Relaxed structures: F-43m ZnS(111)A on Fm-3m CaF2(111)

4 cells of ZnS(111)A on 4 of CaF2(111), with [1-10] along [10-1]; the film is strained by +1.1% and +1.1% in the plane and −0.6% along its normal. The learned potential PET-MAD placed the film on the substrate, for up to three pairs of terminations. DFT then relaxed up to 6 Å on each side of the interface, with the rest of the substrate held and the rest of the film rigid, and the same atoms of each slab alone.

The interface (24 Ca, 48 F, 32 S and 32 Zn atoms), relaxed in r2SCAN+rVV10:
136
Lattice="7.6747 0 0 -3.8374 6.6465 0 0 0 56" pbc="T T F"
F 0.004 0.002 6.966
F 3.842 0.002 6.966
F -1.914 3.325 6.966
F 1.923 3.325 6.966
Ca 1.921 1.106 7.775
Ca 5.758 1.106 7.775
Ca 0.002 4.429 7.775
Ca 3.839 4.429 7.775
F 0.004 2.216 8.566
F 3.842 2.216 8.566
F -1.914 5.539 8.566
F 1.923 5.539 8.566
F 1.919 1.107 10.108
F 5.756 1.107 10.108
F 0 4.431 10.108
F 3.838 4.431 10.108
Ca -0.004 2.215 10.892
Ca 3.834 2.215 10.892
Ca -1.922 5.538 10.892
Ca 1.915 5.538 10.892
F 1.919 3.322 11.68
F 5.756 3.322 11.68
F 0 6.645 11.68
F 3.838 6.645 11.68
F 0 2.216 13.252
F 3.837 2.216 13.252
F -1.919 5.539 13.252
F 1.919 5.539 13.252
Ca 0 0 14.035
Ca 3.837 0 14.035
Ca -1.919 3.323 14.035
Ca 1.919 3.323 14.035
F 1.919 1.108 14.818
F 5.756 1.108 14.818
F 0 4.431 14.818
F 3.837 4.431 14.818
F 0 0 16.385
F 3.837 0 16.385
F -1.919 3.323 16.385
F 1.919 3.323 16.385
Ca 1.919 1.108 17.168
Ca 5.756 1.108 17.168
Ca 0 4.431 17.168
Ca 3.837 4.431 17.168
F 0 2.216 17.951
F 3.837 2.216 17.951
F -1.919 5.539 17.951
F 1.919 5.539 17.951
F 1.928 1.113 19.518
F 5.747 1.113 19.518
F 0 4.431 19.512
F 3.837 4.42 19.518
Ca 0 2.215 20.288
Ca 3.837 2.215 20.31
Ca -1.919 5.539 20.288
Ca 1.919 5.539 20.288
F 0 0 21.042
F -1.911 3.327 21.094
F 1.911 3.327 21.094
F 0 6.638 21.094
F 0 2.155 22.621
F -1.97 5.568 22.621
F 1.97 5.568 22.621
F 3.837 2.215 22.66
Ca 0 0 23.382
Ca -1.886 3.342 23.42
Ca 1.886 3.342 23.42
Ca 0 6.609 23.42
F 0 4.431 23.93
F 1.915 1.105 24.202
F 5.759 1.105 24.202
F 3.837 4.434 24.202
Zn 2.022 1.167 26.334
Zn 5.653 1.166 26.334
Zn 3.837 4.311 26.334
S -1.798 3.392 26.582
S 1.798 3.392 26.582
S 0 6.506 26.582
S -3.837 6.646 26.638
Zn -1.907 3.328 28.907
Zn 1.908 3.328 28.907
Zn 0 6.632 28.907
Zn -3.837 6.645 29.008
S 0 2.22 29.7
S 3.838 2.214 29.68
S -1.914 5.535 29.7
S 1.914 5.535 29.7
Zn 0 2.214 32.021
Zn 3.838 2.214 32.021
Zn -1.918 5.537 32.021
Zn 1.919 5.537 32.021
S 1.919 1.106 32.774
S 5.756 1.106 32.774
S 0 4.43 32.774
S 3.838 4.43 32.774
Zn 1.919 1.106 35.102
Zn 5.756 1.106 35.102
Zn 0 4.43 35.102
Zn 3.838 4.43 35.102
S -1.918 3.322 35.855
S 1.919 3.322 35.855
S -3.837 6.645 35.855
S 0 6.645 35.855
Zn -1.918 3.322 38.184
Zn 1.919 3.322 38.184
Zn -3.837 6.645 38.184
Zn 0 6.645 38.184
S 0 2.214 38.937
S 3.838 2.214 38.937
S -1.918 5.537 38.937
S 1.919 5.537 38.937
Zn 0 2.214 41.265
Zn 3.838 2.214 41.265
Zn -1.918 5.537 41.265
Zn 1.919 5.537 41.265
S 1.919 1.106 42.018
S 5.756 1.106 42.018
S 0 4.43 42.018
S 3.838 4.43 42.018
Zn 1.943 1.095 44.347
Zn 5.732 1.096 44.348
Zn 3.838 4.431 44.34
Zn 0.001 4.462 44.347
S 0.001 0.007 45.036
S -1.912 3.323 45.036
S 1.914 3.321 45.035
S 3.837 0.002 45.243
Zn 0 0.165 47.339
Zn -1.772 3.246 47.337
Zn 1.779 3.244 47.338
Zn 3.837 0.003 47.647
S 3.841 2.306 48.207
S -1.995 5.497 48.219
S 1.993 5.497 48.212
S 0.002 2.217 48.299
Zn 3.837 4.433 49.004

The strained slab of F-43m ZnS(111)A alone (32 S and 32 Zn atoms), relaxed in r2SCAN+rVV10:
64
Lattice="7.6747 0 0 -3.8374 6.6465 0 0 0 35.84" pbc="T T F"
Zn 2.032 1.173 6.659
Zn 5.64 1.173 6.657
Zn 3.836 4.298 6.658
S 7.674 -0.001 6.791
S -1.8 3.391 6.753
S 1.798 3.391 6.752
S -0.001 6.507 6.75
Zn -1.904 3.326 9.076
Zn 1.91 3.325 9.076
Zn 0.004 6.627 9.074
Zn -3.834 6.643 9.172
S 0.003 2.216 9.879
S 3.841 2.21 9.866
S -1.911 5.533 9.879
S 1.918 5.532 9.879
Zn 0.005 2.208 12.2
Zn 3.842 2.208 12.2
Zn -1.914 5.532 12.2
Zn 1.924 5.532 12.2
S 1.923 1.101 12.953
S 5.761 1.101 12.953
S 0.005 4.424 12.953
S 3.842 4.424 12.953
Zn 1.923 1.101 15.281
Zn 5.761 1.101 15.281
Zn 0.005 4.424 15.281
Zn 3.842 4.424 15.281
S -1.914 3.316 16.034
S 1.924 3.316 16.034
S -3.832 6.639 16.034
S 0.005 6.639 16.034
Zn -1.914 3.316 18.363
Zn 1.924 3.316 18.363
Zn -3.833 6.639 18.363
Zn 0.005 6.639 18.363
S 0.005 2.208 19.116
S 3.842 2.208 19.116
S -1.914 5.532 19.116
S 1.924 5.532 19.116
Zn 0.005 2.208 21.444
Zn 3.842 2.208 21.444
Zn -1.914 5.532 21.444
Zn 1.924 5.532 21.444
S 1.923 1.101 22.197
S 5.761 1.101 22.197
S 0.005 4.424 22.197
S 3.842 4.424 22.197
Zn 1.948 1.089 24.526
Zn 5.736 1.09 24.527
Zn 3.842 4.426 24.518
Zn 0.006 4.457 24.526
S 0.005 0.001 25.215
S -1.908 3.317 25.215
S 1.919 3.315 25.214
S 0.004 6.643 25.422
Zn 0.005 0.16 27.518
Zn -1.768 3.24 27.516
Zn 1.784 3.238 27.517
Zn 0.004 6.644 27.826
S 3.846 2.3 28.386
S -1.99 5.491 28.398
S 1.998 5.492 28.391
S 0.007 2.211 28.478
Zn 3.841 4.427 29.183

The interface (24 Ca, 48 F, 32 S and 32 Zn atoms), relaxed in r2SCAN+rVV10:
136
Lattice="7.6747 0 0 -3.8374 6.6465 0 0 0 56" pbc="T T F"
F 0.004 0.002 6.813
F 3.842 0.002 6.813
F -1.914 3.325 6.813
F 1.923 3.325 6.813
Ca 1.921 1.106 7.622
Ca 5.758 1.106 7.622
Ca 0.002 4.429 7.622
Ca 3.839 4.429 7.622
F 0.004 2.216 8.413
F 3.842 2.216 8.413
F -1.914 5.539 8.413
F 1.923 5.539 8.413
F 1.919 1.107 9.955
F 5.756 1.107 9.955
F 0 4.431 9.955
F 3.838 4.431 9.955
Ca -0.004 2.215 10.739
Ca 3.834 2.215 10.739
Ca -1.922 5.538 10.739
Ca 1.915 5.538 10.739
F 1.919 3.322 11.528
F 5.756 3.322 11.528
F 0 6.645 11.528
F 3.838 6.645 11.528
F 0 2.216 13.099
F 3.837 2.216 13.099
F -1.919 5.539 13.099
F 1.919 5.539 13.099
Ca 0 0 13.882
Ca 3.837 0 13.882
Ca -1.919 3.323 13.882
Ca 1.919 3.323 13.882
F 1.919 1.108 14.665
F 5.756 1.108 14.665
F 0 4.431 14.665
F 3.837 4.431 14.665
F 0 0 16.232
F 3.837 0 16.232
F -1.919 3.323 16.232
F 1.919 3.323 16.232
Ca 1.919 1.108 17.015
Ca 5.756 1.108 17.015
Ca 0 4.431 17.015
Ca 3.837 4.431 17.015
F 0 2.216 17.799
F 3.837 2.216 17.799
F -1.919 5.539 17.799
F 1.919 5.539 17.799
F 1.946 1.097 19.363
F 5.725 1.118 19.36
F -0.02 4.445 19.367
F 3.853 4.411 19.361
Ca -0.001 2.205 20.11
Ca 3.829 2.233 20.141
Ca -1.944 5.534 20.152
Ca 1.943 5.525 20.152
F 7.659 0.012 20.851
F 1.894 3.32 20.893
F -1.908 3.307 20.984
F 0.016 6.643 20.952
F 0.113 2.098 22.395
F 3.732 2.336 22.539
F 2.212 5.397 22.516
F -2.116 5.578 22.52
Ca 3.787 0.038 23.173
Ca -1.879 3.291 23.295
Ca 1.824 3.311 23.287
Ca -0.026 0.065 23.366
F -0.005 4.575 23.549
F 5.612 1.005 23.819
F 2.189 0.892 24.48
F 3.954 4.408 24.728
S -0.129 2.419 25.344
Zn 1.87 1.194 26.538
Zn 6.058 1.272 26.809
Zn 0.083 4.216 26.849
Zn 3.955 4.415 26.792
S 0.171 6.621 27.172
S -3.671 6.572 27.539
S 2.128 3.293 27.569
S -1.917 3.389 27.756
Zn 0.166 6.609 29.592
Zn 2.099 3.291 29.888
Zn -3.676 6.595 29.869
Zn -1.827 3.326 30.028
S 3.966 2.113 30.613
S 0.145 2.188 30.597
S 2.044 5.525 30.567
S -1.722 5.567 30.606
Zn 0.148 2.188 32.923
Zn 3.985 2.188 32.923
Zn -1.771 5.511 32.923
Zn 2.066 5.511 32.923
S 2.066 1.08 33.675
S 5.904 1.08 33.675
S 0.148 4.403 33.675
S 3.985 4.403 33.675
Zn 2.066 1.08 36.004
Zn 5.904 1.08 36.004
Zn 0.148 4.403 36.004
Zn 3.985 4.403 36.004
S -1.771 3.295 36.757
S 2.066 3.295 36.757
S -3.69 6.619 36.757
S 0.148 6.619 36.757
Zn -1.771 3.295 39.085
Zn 2.066 3.295 39.085
Zn -3.69 6.619 39.085
Zn 0.148 6.619 39.085
S 0.148 2.188 39.838
S 3.985 2.188 39.838
S -1.771 5.511 39.838
S 2.066 5.511 39.838
Zn 0.148 2.188 42.167
Zn 3.985 2.188 42.167
Zn -1.771 5.511 42.167
Zn 2.066 5.511 42.167
S 2.066 1.08 42.92
S 5.904 1.08 42.92
S 0.148 4.403 42.92
S 3.985 4.403 42.92
Zn 2.063 1.083 45.237
Zn 5.903 1.1 45.254
Zn 0.131 4.397 45.254
Zn 4.001 4.396 45.253
S -1.771 3.298 45.983
S 2.066 3.312 46.009
S -3.703 6.612 46.009
S 0.159 6.615 46.007
Zn 0.543 0.206 48.274
Zn 3.587 0.208 48.273
Zn 2.067 2.845 48.274
Zn -1.77 3.303 48.336
S 0.117 2.211 49.187
S 4.018 2.213 49.181
S -1.772 5.481 49.186

The strained slab of F-43m ZnS(111)A alone (32 S and 32 Zn atoms), relaxed in r2SCAN+rVV10:
64
Lattice="7.6747 0 0 -3.8374 6.6465 0 0 0 38.4" pbc="T T F"
S 3.974 2.177 7.164
Zn 2.299 1.209 8.595
Zn 5.65 1.209 8.595
Zn 3.975 4.112 8.596
S -3.701 6.607 9.061
Zn 0.137 4.392 9.47
S -1.768 3.291 9.677
S 2.042 3.292 9.675
S 0.137 6.592 9.676
Zn -3.7 6.605 11.51
Zn -1.769 3.288 11.989
Zn 2.044 3.289 11.987
Zn 0.138 6.592 11.988
S 0.138 2.104 12.609
S -1.841 5.532 12.609
S 2.116 5.532 12.609
S 3.975 2.174 12.66
Zn 0.139 2.172 14.95
Zn 3.976 2.172 14.95
Zn -1.78 5.495 14.95
Zn 2.058 5.495 14.95
S 2.057 1.064 15.703
S 5.895 1.064 15.703
S 0.139 4.388 15.703
S 3.976 4.388 15.703
Zn 2.058 1.064 18.031
Zn 5.895 1.064 18.031
Zn 0.139 4.388 18.031
Zn 3.976 4.388 18.031
S -1.78 3.28 18.784
S 2.058 3.28 18.784
S -3.698 6.603 18.784
S 0.139 6.603 18.784
Zn -1.78 3.28 21.112
Zn 2.058 3.28 21.112
Zn -3.699 6.603 21.112
Zn 0.139 6.603 21.112
S 0.139 2.172 21.865
S 3.976 2.172 21.865
S -1.78 5.495 21.865
S 2.058 5.495 21.865
Zn 0.139 2.172 24.194
Zn 3.976 2.172 24.194
Zn -1.78 5.495 24.194
Zn 2.058 5.495 24.194
S 2.057 1.064 24.947
S 5.895 1.064 24.947
S 0.139 4.388 24.947
S 3.976 4.388 24.947
Zn 2.055 1.067 27.264
Zn 5.895 1.085 27.281
Zn 0.122 4.381 27.281
Zn 3.993 4.38 27.28
S -1.78 3.282 28.01
S 2.058 3.297 28.036
S -3.711 6.596 28.036
S 0.15 6.599 28.033
Zn 0.534 0.191 30.301
Zn 3.578 0.192 30.3
Zn 2.058 2.829 30.301
Zn -1.778 3.287 30.363
S 0.108 2.196 31.214
S 4.009 2.197 31.208
S -1.781 5.465 31.213
